Relaxed surfaces of MgCrN2 (R-3m)

Miller indices refer to the conventional cell with roughly a = 2.9 Å, c = 14.7 Å. A slab's termination, or an adsorbate's site, needn't be the most stable one. Unless it was free, the lattice is the bulk crystal's, which may come from another functional.

A (10-14) slab (20 Cr, 20 Mg and 40 N atoms, net moment 40 μB), relaxed in r2SCAN with the first 16 atoms held:
80
Lattice="6.6689 0 0 -1.487 10.522 0 0 0 22.8825" pbc="T T F"
Cr 4.063 1.27 11.436
N 6.025 1.875 11.391
Mg 1.414 2.495 11.441
Cr 5.435 3.719 11.447
N 0.61 4.508 11.353
Mg 2.71 5.125 11.441
Cr -0.015 6.531 11.436
N 1.947 7.136 11.391
Mg 4.005 7.756 11.441
Cr 1.357 8.98 11.447
N 3.201 9.769 11.353
Mg -1.368 10.386 11.441
N 2.218 0.482 11.53
N 3.472 3.115 11.491
N 4.809 5.743 11.53
N -0.606 8.376 11.491
N 1.872 0.646 7.171
Mg 4.012 1.228 7.173
N 3.174 3.277 7.171
Mg 5.312 3.866 7.16
N 4.463 5.907 7.171
Mg -0.065 6.489 7.173
N -0.904 8.538 7.171
Mg 1.234 9.127 7.16
N 6.136 1.822 7.274
N 0.772 4.453 7.254
N 2.058 7.083 7.274
N 3.363 9.714 7.254
Cr 1.375 2.526 7.49
Cr 2.664 5.153 7.493
Cr 3.965 7.787 7.49
Cr -1.414 10.414 7.493
Cr 6.017 1.895 9.279
N 1.334 2.541 9.276
Mg 3.431 3.153 9.35
Cr 0.65 4.511 9.303
N 2.628 5.178 9.278
Cr 1.939 7.156 9.279
N 3.925 7.802 9.276
Mg -0.647 8.414 9.35
Cr 3.241 9.772 9.303
N -1.45 10.439 9.278
Mg 2.144 0.51 9.389
N 4.169 1.166 9.378
N 5.463 3.781 9.357
Mg 4.735 5.771 9.389
N 0.091 6.427 9.378
N 1.385 9.042 9.357
N 4.034 1.209 13.525
Mg 6.067 1.836 13.533
N 5.329 3.823 13.505
Mg 0.684 4.479 13.494
N -0.044 6.47 13.525
Mg 1.989 7.097 13.533
N 1.251 9.084 13.505
Mg 3.275 9.74 13.494
Cr 2.178 0.478 13.579
N 1.495 2.449 13.607
Cr 3.48 3.094 13.603
N 2.791 5.073 13.605
Cr 4.769 5.739 13.579
N 4.086 7.71 13.607
Cr -0.597 8.355 13.603
N -1.287 10.334 13.605
Cr 1.454 2.463 15.393
Cr 2.756 5.097 15.39
Cr 4.045 7.724 15.393
Cr -1.322 10.358 15.39
N 2.056 0.536 15.629
N 3.361 3.167 15.609
N 4.647 5.797 15.629
N -0.717 8.428 15.609
Mg 4.186 1.124 15.723
N 6.324 1.713 15.711
Mg 5.485 3.761 15.709
N 0.957 4.343 15.712
Mg 0.108 6.385 15.723
N 2.246 6.974 15.711
Mg 1.407 9.022 15.709
N 3.547 9.604 15.712
